Relaxed structures from a DFT study of perovskite SrTiO3 with 1 Ba for Sr in 4 formula units; (110) film clamped to the lattice of SrRuO3

They can include metastable forms, forms that only their symmetry keeps from distorting, and reference structures, such as a clean host or a free molecule. Many lattices were held, and may come from another functional. Learned potentials proposed many of the starting structures, and made any amorphous part.

A crystal, started in the perovskite structure (BaSr3Ti4O12), relaxed in PBEsol while clamped as a (110) film:
{"group": "Pm", "cell": {"a": 5.563, "b": 5.516, "c": 7.8, "beta": 90.04}, "sites": [["Ba", "1b", 0.9943, 0.5, 0.5024], ["O", "1a", 0.002, 0, 0.5], ["O", "1a", 0.0101, 0, 0.0005], ["O", "1b", 0.5021, 0.5, 0.0005], ["O", "1b", 0.5048, 0.5, 0.5001], ["O", "2c", 0.2563, 0.2483, 0.2482], ["O", "2c", 0.2566, 0.248, 0.7523], ["O", "2c", 0.7528, 0.2482, 0.7563], ["O", "2c", 0.7529, 0.2484, 0.2443], ["Sr", "1a", 0.4883, 0, 0.5036], ["Sr", "1a", 0.4889, 0, 0.0031], ["Sr", "1b", 0.9893, 0.5, 0.0031], ["Ti", "1a", 0.9862, 0, 0.2515], ["Ti", "1a", 0.9865, 0, 0.7564], ["Ti", "1b", 0.4869, 0.5, 0.2518], ["Ti", "1b", 0.4872, 0.5, 0.7562]]}

A crystal, started in the perovskite structure (BaSr3Ti4O12), relaxed in r2SCAN+rVV10 while clamped as a (110) film:
{"group": "Pm", "cell": {"a": 5.567, "b": 5.529, "c": 7.819, "beta": 90.04}, "sites": [["Ba", "1b", 0.995, 0.5, 0.5023], ["O", "1a", 0.0027, 0, 0.5001], ["O", "1a", 0.0063, 0, 0.0005], ["O", "1b", 0.5023, 0.5, 0.5001], ["O", "1b", 0.5032, 0.5, 0.0005], ["O", "2c", 0.2556, 0.2487, 0.247], ["O", "2c", 0.2558, 0.2484, 0.7541], ["O", "2c", 0.7517, 0.2475, 0.7557], ["O", "2c", 0.7519, 0.2477, 0.2453], ["Sr", "1a", 0.4906, 0, 0.5031], ["Sr", "1a", 0.4911, 0, 0.0028], ["Sr", "1b", 0.9914, 0.5, 0.0028], ["Ti", "1a", 0.9873, 0, 0.2511], ["Ti", "1a", 0.9876, 0, 0.7563], ["Ti", "1b", 0.4879, 0.5, 0.2513], ["Ti", "1b", 0.4882, 0.5, 0.7563]]}

A crystal, started in the perovskite structure (BaSr3Ti4O12), relaxed in LDA while clamped as a (110) film:
{"group": "Pmm2", "cell": {"a": 5.465, "b": 7.728, "c": 5.502}, "sites": [["Ba", "1d", 0.5, 0.5, 0.9963], ["O", "1a", 0, 0, 0.0149], ["O", "1b", 0, 0.5, 0.9895], ["O", "1c", 0.5, 0, 0.4884], ["O", "1d", 0.5, 0.5, 0.5083], ["O", "4i", 0.247, 0.2518, 0.2544], ["O", "4i", 0.2492, 0.2398, 0.7506], ["Sr", "1a", 0, 0, 0.4925], ["Sr", "1b", 0, 0.5, 0.4926], ["Sr", "1c", 0.5, 0, 0.994], ["Ti", "2g", 0, 0.2475, 0.9917], ["Ti", "2h", 0.5, 0.2478, 0.492]]}
